Relaxed structures: NiZn13

Films of NiZn13 were cut with (100) or (110) faces. Each has the bulk's composition, and bare surfaces. The in-plane lattice was held at the bulk's, and all atoms relaxed.

NiZn13 (C2/m), relaxed in r2SCAN:
{"group": "C2/m", "cell": {"a": 10.696, "b": 7.377, "c": 5.013, "beta": 101.39}, "sites": [["Ni", "2a", 0, 0, 0], ["Zn", "2c", 0, 0, 0.5], ["Zn", "4i", 0.1108, 0.5, 0.4246], ["Zn", "4i", 0.2193, 0, 0.863], ["Zn", "8j", 0.0805, 0.3008, 0.8238], ["Zn", "8j", 0.1759, 0.1784, 0.3045]]}

The (100) surface of NiZn13 (C2/m), 10.4 Å film, relaxed in r2SCAN:
28
Lattice="5.0126 0 0 0 7.3765 0 0 0 22.7965" pbc="T T F"
Zn 4.741 3.688 6.716
Zn 2.366 2.429 6.976
Zn 2.366 4.948 6.976
Zn 2.804 0 7.361
Zn 0.061 1.352 7.661
Zn 0.061 6.025 7.661
Ni 1.02 3.688 8.887
Zn 3.526 3.688 8.978
Zn 2.056 1.441 9.539
Zn 2.056 5.936 9.539
Zn 4.162 0 9.763
Zn 4.905 2.327 10.652
Zn 4.905 5.049 10.652
Zn 2.126 3.688 11.176
Zn 0.902 0 11.621
Zn 3.135 1.361 12.144
Zn 3.135 6.015 12.144
Zn 3.878 3.688 13.033
Zn 0.972 2.248 13.258
Zn 0.972 5.129 13.258
Zn 4.515 0 13.818
Ni 2.008 0 13.91
Zn 2.966 2.336 15.135
Zn 2.966 5.04 15.135
Zn 0.223 3.688 15.436
Zn 0.661 1.259 15.821
Zn 0.661 6.117 15.821
Zn 3.3 0 16.081

The (100) surface of NiZn13 (C2/m), 10.4 Å film, relaxed in PBEsol:
28
Lattice="4.9952 0 0 0 7.3995 0 0 0 22.7965" pbc="T T F"
Zn 4.712 3.7 6.752
Zn 2.35 2.437 7.013
Zn 2.35 4.963 7.013
Zn 2.768 0 7.388
Zn 0.043 1.359 7.705
Zn 0.043 6.04 7.705
Ni 1.009 3.7 8.907
Zn 3.504 3.7 9.013
Zn 2.053 1.454 9.554
Zn 2.053 5.946 9.554
Zn 4.135 0 9.791
Zn 4.888 2.326 10.658
Zn 4.888 5.074 10.658
Zn 2.094 3.7 11.196
Zn 0.923 0 11.6
Zn 3.124 1.374 12.139
Zn 3.124 6.025 12.139
Zn 3.877 3.7 13.006
Zn 0.964 2.246 13.242
Zn 0.964 5.153 13.242
Zn 4.508 0 13.784
Ni 2.008 0 13.889
Zn 2.974 2.341 15.091
Zn 2.974 5.059 15.091
Zn 0.249 3.7 15.409
Zn 0.667 1.263 15.784
Zn 0.667 6.137 15.784
Zn 3.3 0 16.044

The (110) surface of NiZn13 (C2/m), 12.0 Å film, relaxed in r2SCAN:
28
Lattice="5.0126 -0.0179 0 -1.032 6.4134 0 0 0 23.7179" pbc="T T F"
Zn 3.025 0.973 6.377
Zn 3.686 3.446 6.599
Zn 1.334 4.921 6.619
Zn 1.072 2.323 7.245
Zn 3.975 6.035 7.229
Zn 2.115 0.113 8.823
Zn 3.949 1.851 8.78
Ni 0.007 4.187 8.765
Zn 2.503 4.16 8.814
Zn 3.875 6.096 10.046
Zn 1.098 2.288 10.144
Zn 3.877 3.512 10.978
Zn 1.098 4.852 10.998
Zn 2.957 0.964 11.192
Zn 3.042 5.492 12.526
Zn -0.112 1.622 12.72
Zn 2.122 2.944 12.74
Zn -0.112 4.186 13.574
Zn 2.123 0.36 13.672
Zn 3.496 2.296 14.904
Zn 2.049 4.605 14.938
Zn 3.884 6.343 14.895
Ni 0.98 2.287 14.953
Zn 2.024 0.421 16.489
Zn -0.086 4.151 16.473
Zn 4.665 1.535 17.099
Zn 2.312 3.01 17.119
Zn 2.974 5.483 17.341

The (110) surface of NiZn13 (C2/m), 12.0 Å film, relaxed in PBEsol:
28
Lattice="4.9952 -0.0147 0 -1.0245 6.376 0 0 0 23.7179" pbc="T T F"
Zn 3.003 0.973 6.395
Zn 3.673 3.453 6.614
Zn 1.318 4.885 6.624
Zn 3.969 6.027 7.25
Zn 1.055 2.311 7.27
Zn 2.111 0.114 8.833
Zn 3.917 1.858 8.79
Ni 0.001 4.176 8.783
Zn 2.49 4.165 8.833
Zn 1.095 2.289 10.133
Zn 3.873 6.092 10.065
Zn 3.858 3.487 10.978
Zn 1.072 4.834 11.036
Zn 2.926 0.96 11.201
Zn 3.056 5.463 12.517
Zn -0.086 1.604 12.682
Zn 2.124 2.936 12.74
Zn -0.108 4.148 13.584
Zn 2.109 0.331 13.653
Ni 0.985 2.261 14.935
Zn 3.492 2.258 14.884
Zn 2.065 4.565 14.928
Zn 3.871 6.309 14.885
Zn -0.069 4.127 16.448
Zn 2.013 0.395 16.468
Zn 4.664 1.538 17.094
Zn 2.309 2.97 17.104
Zn 2.979 5.45 17.323
